Relaxed structures: R-3 ScCl3(0001) on P-3m1 MgBr2(0001)

1 cell of ScCl3(0001) on 3 of MgBr2(0001), with [11-20] along [1-100]; the film is strained by +4.3% and +4.3% in the plane and −1.8% along its normal. The learned potential PET-MAD placed the film on the substrate, for up to three pairs of terminations. DFT then relaxed up to 6 Å on each side of the interface, with the rest of the substrate held and the rest of the film rigid, and the same atoms of each slab alone.

The interface (18 Br, 24 Cl, 9 Mg and 8 Sc atoms), relaxed in r2SCAN+rVV10:
59
Lattice="0 6.6227 0 -5.7354 -3.3114 0 0 0 53.76" pbc="T T F"
Br -3.821 -2.206 7.45
Br -5.733 1.105 7.45
Br -1.91 1.105 7.45
Mg -3.823 0.002 8.953
Mg 0 0.002 8.953
Mg -1.912 3.314 8.953
Br -5.733 -1.103 10.448
Br -1.909 -1.103 10.448
Br -3.821 2.209 10.448
Br -3.824 -2.208 13.707
Br -1.912 1.104 13.707
Br 0 4.415 13.707
Mg -3.824 0 15.205
Mg 0 0 15.205
Mg -1.912 3.311 15.205
Br -1.912 -1.104 16.702
Br -3.824 2.208 16.702
Br 0 2.208 16.702
Br -5.713 -3.294 19.974
Br -3.804 0.017 19.979
Br -1.893 3.331 19.978
Mg -5.718 -1.084 21.48
Mg -1.892 -1.082 21.48
Mg -3.805 2.227 21.481
Br -3.808 -2.191 22.972
Br -5.714 1.127 22.973
Br -1.885 1.119 22.975
Cl -2.083 -1.197 26.155
Cl -5.694 -0.829 26.162
Cl -3.575 2.113 26.163
Sc -1.874 3.342 27.544
Sc -3.782 0.028 27.552
Cl -3.574 -2.064 28.931
Cl -5.696 0.89 28.927
Cl -2.08 1.257 28.928
Cl -5.5 -1.181 31.966
Cl -1.847 -0.853 31.966
Cl -3.957 2.144 31.966
Sc -5.679 -3.274 33.35
Sc -3.769 0.036 33.34
Cl -3.949 -2.057 34.723
Cl -1.864 0.927 34.722
Cl -5.489 1.24 34.723
Cl -0.133 2.144 37.728
Cl -3.759 2.459 37.727
Cl -1.677 5.442 37.728
Sc -5.68 -3.276 39.101
Sc -1.855 3.348 39.111
Cl -1.666 1.24 40.485
Cl -3.776 4.239 40.484
Cl -0.125 4.565 40.485
Cl -2.067 -1.19 43.527
Cl -5.676 -0.826 43.528
Cl -3.558 2.119 43.528
Sc -3.768 0.036 44.91
Sc -1.856 3.346 44.914
Cl -3.538 -2.043 46.309
Cl -5.679 0.876 46.31
Cl -2.078 1.269 46.307

The strained slab of R-3 ScCl3(0001) alone (24 Cl and 8 Sc atoms), relaxed in r2SCAN+rVV10:
32
Lattice="0 6.6227 0 -5.7354 -3.3114 0 0 0 33.6" pbc="T T F"
Cl -2.075 -1.193 6.719
Cl -5.675 -0.802 6.718
Cl -3.538 2.116 6.717
Sc -3.764 0.042 8.112
Sc -1.853 3.351 8.117
Cl -3.551 -2.047 9.499
Cl -5.679 0.898 9.501
Cl -2.068 1.268 9.502
Cl -5.5 -1.181 12.539
Cl -1.847 -0.853 12.538
Cl -3.957 2.144 12.539
Sc -5.679 -3.274 13.922
Sc -3.769 0.036 13.912
Cl -3.949 -2.057 15.295
Cl -1.864 0.927 15.294
Cl -5.489 1.24 15.296
Cl -0.133 2.144 18.3
Cl -3.759 2.459 18.3
Cl -1.677 5.442 18.3
Sc -5.68 -3.276 19.674
Sc -1.855 3.348 19.684
Cl -1.666 1.24 21.057
Cl -3.776 4.239 21.056
Cl -0.125 4.565 21.057
Cl -2.067 -1.19 24.1
Cl -5.676 -0.826 24.101
Cl -3.558 2.119 24.101
Sc -3.768 0.036 25.483
Sc -1.856 3.346 25.486
Cl -3.538 -2.043 26.881
Cl -5.679 0.876 26.883
Cl -2.078 1.269 26.88
